Relaxed surfaces of TiSi2 (Fddd)

Miller indices refer to the conventional cell with roughly a = 8.2 Å, b = 4.8 Å, c = 8.5 Å. A slab's termination, or an adsorbate's site, needn't be the most stable one. Unless it was free, the lattice is the bulk crystal's, which may come from another functional.

A (111) slab (8 Si and 4 Ti atoms), relaxed in RPBE:
12
Lattice="4.8143 0 0 -1.2151 4.7843 0 0 0 21.9397" pbc="T T F"
Si 3.706 2.438 7.656
Si 2.414 0.492 8.275
Ti 1.22 2.788 8.665
Ti -1.162 4.733 9.403
Si 3.569 2.134 10.029
Si 1.168 4.181 10.838
Si 1.239 1.624 11.102
Si 3.653 3.671 11.911
Ti 3.569 1.072 12.537
Ti 1.187 3.018 13.274
Si 1.208 0.529 13.664
Si 3.515 3.368 14.283

A (111) slab with H added as an adsorbate (1 H, 16 Si and 8 Ti atoms), relaxed in RPBE with the first 14 atoms held:
25
Lattice="3.5992 4.7843 0 -6.0294 4.7843 0 0 0 21.9397" pbc="T T F"
Si -1.108 2.438 6.406
Si -2.323 7.222 6.406
Si -3.615 5.276 7.025
Si 1.199 5.276 7.025
Ti 1.22 2.788 7.415
Ti 0.005 7.572 7.415
Ti -1.162 4.733 8.153
Ti -2.377 9.518 8.153
Si -1.246 2.134 8.779
Si -2.461 6.918 8.779
Si -3.646 4.181 9.588
Si 1.168 4.181 9.588
Si -4.79 6.408 9.852
Si 0.024 6.408 9.852
Si -2.407 8.417 10.638
Si -1.147 3.652 10.659
Ti -1.244 1.045 11.273
Ti -2.427 5.838 11.256
Ti -3.631 3.014 12.02
Ti 1.184 3.004 12.061
Si -4.772 5.339 12.43
Si 0.01 5.321 12.413
Si -1.324 3.407 13.025
Si -2.507 8.219 13.019
H 1.195 1.74 13.55

A (111) slab with H added as an adsorbate (1 H, 16 Si and 8 Ti atoms), relaxed in RPBE with the first 14 atoms held:
25
Lattice="3.5992 4.7843 0 -6.0294 4.7843 0 0 0 21.9397" pbc="T T F"
Si -1.108 2.438 6.406
Si -2.323 7.222 6.406
Si -3.615 5.276 7.025
Si 1.199 5.276 7.025
Ti 1.22 2.788 7.415
Ti 0.005 7.572 7.415
Ti -1.162 4.733 8.153
Ti -2.377 9.518 8.153
Si -1.246 2.134 8.779
Si -2.461 6.918 8.779
Si -3.646 4.181 9.588
Si 1.168 4.181 9.588
Si -4.79 6.408 9.852
Si 0.024 6.408 9.852
Si -1.163 3.661 10.68
Si -2.392 8.453 10.701
Ti -1.258 1.05 11.292
Ti -2.477 5.858 11.307
Ti -3.632 2.989 12.022
Ti 1.229 2.978 12.04
Si -4.908 5.19 12.405
Si -0.022 5.274 12.418
Si -1.295 3.323 13.055
Si -2.459 7.967 13.262
H -2.485 7.841 14.779

A (111) slab with OH added as an adsorbate (1 H, 1 O, 16 Si and 8 Ti atoms), relaxed in RPBE with the first 14 atoms held:
26
Lattice="3.5992 4.7843 0 -6.0294 4.7843 0 0 0 21.9397" pbc="T T F"
Si -1.108 2.438 6.406
Si -2.323 7.222 6.406
Si -3.615 5.276 7.025
Si 1.199 5.276 7.025
Ti 1.22 2.788 7.415
Ti 0.005 7.572 7.415
Ti -1.162 4.733 8.153
Ti -2.377 9.518 8.153
Si -1.246 2.134 8.779
Si -2.461 6.918 8.779
Si -3.646 4.181 9.588
Si 1.168 4.181 9.588
Si -4.79 6.408 9.852
Si 0.024 6.408 9.852
Si -1.178 3.659 10.709
Si -2.379 8.454 10.673
Ti -1.259 1.074 11.313
Ti -2.467 5.843 11.274
Ti -3.584 2.983 12.039
Ti 1.189 2.993 12.018
Si -0.081 5.2 12.398
Si -4.819 5.28 12.416
Si -2.505 8.112 13.044
Si -1.263 3.217 13.289
O -1.299 2.996 14.963
H -0.492 3.259 15.435

A (111) slab with OH added as an adsorbate (1 H, 1 O, 16 Si and 8 Ti atoms), relaxed in RPBE with the first 14 atoms held:
26
Lattice="3.5992 4.7843 0 -6.0294 4.7843 0 0 0 21.9397" pbc="T T F"
Si -1.108 2.438 6.406
Si -2.323 7.222 6.406
Si -3.615 5.276 7.025
Si 1.199 5.276 7.025
Ti 1.22 2.788 7.415
Ti 0.005 7.572 7.415
Ti -1.162 4.733 8.153
Ti -2.377 9.518 8.153
Si -1.246 2.134 8.779
Si -2.461 6.918 8.779
Si -3.646 4.181 9.588
Si 1.168 4.181 9.588
Si -4.79 6.408 9.852
Si 0.024 6.408 9.852
Si -1.213 3.661 10.695
Si -2.348 8.439 10.682
Ti -2.444 5.873 11.248
Ti -1.252 1.059 11.291
Ti 1.215 2.965 12.043
Ti -3.63 2.959 12.058
Si -0.081 5.199 12.382
Si -4.801 5.25 12.376
Si -1.151 3.09 13.059
Si -2.546 8.13 13.07
O -2.484 3.195 14.169
H -2.61 4.081 14.558

A (111) slab with OH added as an adsorbate (1 H, 1 O, 16 Si and 8 Ti atoms), relaxed in RPBE with the first 14 atoms held:
26
Lattice="3.5992 4.7843 0 -6.0294 4.7843 0 0 0 21.9397" pbc="T T F"
Si -1.108 2.438 6.406
Si -2.323 7.222 6.406
Si -3.615 5.276 7.025
Si 1.199 5.276 7.025
Ti 1.22 2.788 7.415
Ti 0.005 7.572 7.415
Ti -1.162 4.733 8.153
Ti -2.377 9.518 8.153
Si -1.246 2.134 8.779
Si -2.461 6.918 8.779
Si -3.646 4.181 9.588
Si 1.168 4.181 9.588
Si -4.79 6.408 9.852
Si 0.024 6.408 9.852
Si -1.201 3.669 10.671
Si -2.348 8.445 10.682
Ti -1.24 1.076 11.289
Ti -2.454 5.866 11.267
Ti -3.639 2.982 12.045
Ti 1.196 2.98 12.034
Si -0.068 5.242 12.384
Si -4.815 5.273 12.395
Si -1.192 3.209 13.055
Si -2.555 8.146 13.07
O -2.417 3.222 14.283
H -2.513 2.356 14.721
